Relaxed structures from a DFT study of Fe on Au's site in Au (Fm-3m)

They can include metastable forms and reference structures, such as a clean host or a free molecule. Learned potentials proposed many of the starting structures, and made any amorphous part.

A periodic cell (Au215Fe, net moment 3.5 μB), relaxed in r2SCAN:
216
Lattice="0 12.3734 12.3734 12.3734 0 12.3734 12.3734 12.3734 0" pbc="T T T"
Fe 0 0 0
Au 2.024 2.024 0
Au 4.115 4.115 0
Au 6.187 6.187 0
Au 8.258 8.258 0
Au 10.349 10.349 0
Au 2.024 0 2.024
Au 0 2.024 2.024
Au 12.373 10.349 2.024
Au 10.349 12.373 2.024
Au 4.116 2.058 2.058
Au 2.058 4.116 2.058
Au 6.184 4.124 2.062
Au 4.124 6.184 2.062
Au 8.249 6.189 2.062
Au 6.189 8.249 2.062
Au 10.316 8.258 2.058
Au 8.258 10.316 2.058
Au 4.115 0 4.115
Au 2.058 2.058 4.116
Au 6.184 2.062 4.124
Au 0 4.115 4.115
Au 4.122 4.122 4.122
Au 8.249 4.125 4.125
Au 2.062 6.184 4.124
Au 6.187 6.187 4.124
Au 10.312 6.189 4.124
Au 4.125 8.249 4.125
Au 8.251 8.251 4.122
Au 12.373 8.258 4.115
Au 6.189 10.312 4.124
Au 10.316 10.316 4.116
Au 14.431 10.316 4.116
Au 8.258 12.373 4.115
Au 12.373 12.373 4.139
Au 10.316 14.431 4.116
Au 6.187 0 6.187
Au 4.124 2.062 6.184
Au 8.249 2.062 6.189
Au 2.062 4.124 6.184
Au 6.187 4.124 6.187
Au 10.312 4.124 6.189
Au 0 6.187 6.187
Au 4.124 6.187 6.187
Au 8.249 6.187 6.187
Au 12.373 6.187 6.187
Au 2.062 8.249 6.189
Au 6.187 8.249 6.187
Au 10.312 8.249 6.184
Au 14.435 8.249 6.184
Au 4.124 10.312 6.189
Au 8.249 10.312 6.184
Au 12.373 10.308 6.186
Au 16.498 10.312 6.184
Au 6.187 12.373 6.187
Au 10.308 12.373 6.186
Au 14.439 12.373 6.186
Au 8.249 14.435 6.184
Au 12.373 14.439 6.186
Au 10.312 16.498 6.184
Au 6.189 2.062 8.249
Au 4.125 4.125 8.249
Au 2.062 6.189 8.249
Au 6.187 6.187 8.249
Au 10.312 6.184 8.249
Au 14.435 6.184 8.249
Au 8.249 8.249 8.249
Au 12.373 8.248 8.248
Au 16.498 8.249 8.249
Au 6.184 10.312 8.249
Au 10.311 10.311 8.249
Au 14.436 10.311 8.249
Au 18.563 10.312 8.249
Au 8.248 12.373 8.248
Au 12.373 12.373 8.247
Au 16.499 12.373 8.248
Au 6.184 14.435 8.249
Au 10.311 14.436 8.249
Au 14.436 14.436 8.249
Au 8.249 16.498 8.249
Au 12.373 16.499 8.248
Au 10.312 18.563 8.249
Au 8.258 0 8.258
Au 10.316 2.058 8.258
Au 8.251 4.122 8.251
Au 12.373 4.115 8.258
Au 0 8.258 8.258
Au 4.122 8.251 8.251
Au 2.058 10.316 8.258
Au 4.115 12.373 8.258
Au 10.349 0 10.349
Au 12.373 2.024 10.349
Au 8.258 2.058 10.316
Au 6.189 4.124 10.312
Au 10.316 4.116 10.316
Au 14.431 4.116 10.316
Au 4.124 6.189 10.312
Au 8.249 6.184 10.312
Au 12.373 6.186 10.308
Au 16.498 6.184 10.312
Au 6.184 8.249 10.312
Au 10.311 8.249 10.311
Au 14.436 8.249 10.311
Au 18.563 8.249 10.312
Au 2.058 8.258 10.316
Au 0 10.349 10.349
Au 4.116 10.316 10.316
Au 8.249 10.311 10.311
Au 12.373 10.311 10.311
Au 16.498 10.311 10.311
Au 20.631 10.316 10.316
Au 2.024 12.373 10.349
Au 6.186 12.373 10.308
Au 10.311 12.373 10.311
Au 14.436 12.373 10.311
Au 18.56 12.373 10.308
Au 4.116 14.431 10.316
Au 8.249 14.436 10.311
Au 12.373 14.436 10.311
Au 16.498 14.436 10.311
Au 6.184 16.498 10.312
Au 10.311 16.498 10.311
Au 14.436 16.498 10.311
Au 8.249 18.563 10.312
Au 12.373 18.56 10.308
Au 10.316 20.631 10.316
Au 10.349 2.024 12.373
Au 8.258 4.115 12.373
Au 12.373 4.139 12.373
Au 6.187 6.187 12.373
Au 10.308 6.186 12.373
Au 14.439 6.186 12.373
Au 8.248 8.248 12.373
Au 12.373 8.247 12.373
Au 16.499 8.248 12.373
Au 4.115 8.258 12.373
Au 2.024 10.349 12.373
Au 6.186 10.308 12.373
Au 10.311 10.311 12.373
Au 14.436 10.311 12.373
Au 18.56 10.308 12.373
Au 4.139 12.373 12.373
Au 8.247 12.373 12.373
Au 12.373 12.373 12.373
Au 16.5 12.373 12.373
Au 20.608 12.373 12.373
Au 6.186 14.439 12.373
Au 10.311 14.436 12.373
Au 14.436 14.436 12.373
Au 18.56 14.439 12.373
Au 8.248 16.499 12.373
Au 12.373 16.5 12.373
Au 16.499 16.499 12.373
Au 10.308 18.56 12.373
Au 14.439 18.56 12.373
Au 12.373 20.608 12.373
Au 10.316 4.116 14.431
Au 8.249 6.184 14.435
Au 12.373 6.186 14.439
Au 6.184 8.249 14.435
Au 10.311 8.249 14.436
Au 14.436 8.249 14.436
Au 4.116 10.316 14.431
Au 8.249 10.311 14.436
Au 12.373 10.311 14.436
Au 16.498 10.311 14.436
Au 6.186 12.373 14.439
Au 10.311 12.373 14.436
Au 14.436 12.373 14.436
Au 18.56 12.373 14.439
Au 8.249 14.436 14.436
Au 12.373 14.436 14.436
Au 16.498 14.436 14.436
Au 20.631 14.431 14.431
Au 10.311 16.498 14.436
Au 14.436 16.498 14.436
Au 18.563 16.498 14.435
Au 12.373 18.56 14.439
Au 16.498 18.563 14.435
Au 14.431 20.631 14.431
Au 10.312 6.184 16.498
Au 8.249 8.249 16.498
Au 12.373 8.248 16.499
Au 6.184 10.312 16.498
Au 10.311 10.311 16.498
Au 14.436 10.311 16.498
Au 8.248 12.373 16.499
Au 12.373 12.373 16.5
Au 16.499 12.373 16.499
Au 10.311 14.436 16.498
Au 14.436 14.436 16.498
Au 18.563 14.435 16.498
Au 12.373 16.499 16.499
Au 16.498 16.498 16.498
Au 20.624 16.496 16.496
Au 14.435 18.563 16.498
Au 18.56 18.56 16.497
Au 16.496 20.624 16.496
Au 10.312 8.249 18.563
Au 8.249 10.312 18.563
Au 12.373 10.308 18.56
Au 10.308 12.373 18.56
Au 14.439 12.373 18.56
Au 12.373 14.439 18.56
Au 16.498 14.435 18.563
Au 14.435 16.498 18.563
Au 18.56 16.497 18.56
Au 16.497 18.56 18.56
Au 20.623 18.56 18.56
Au 18.56 20.623 18.56
Au 10.316 10.316 20.631
Au 12.373 12.373 20.608
Au 14.431 14.431 20.631
Au 16.496 16.496 20.624
Au 18.56 18.56 20.623
Au 20.624 20.624 20.624
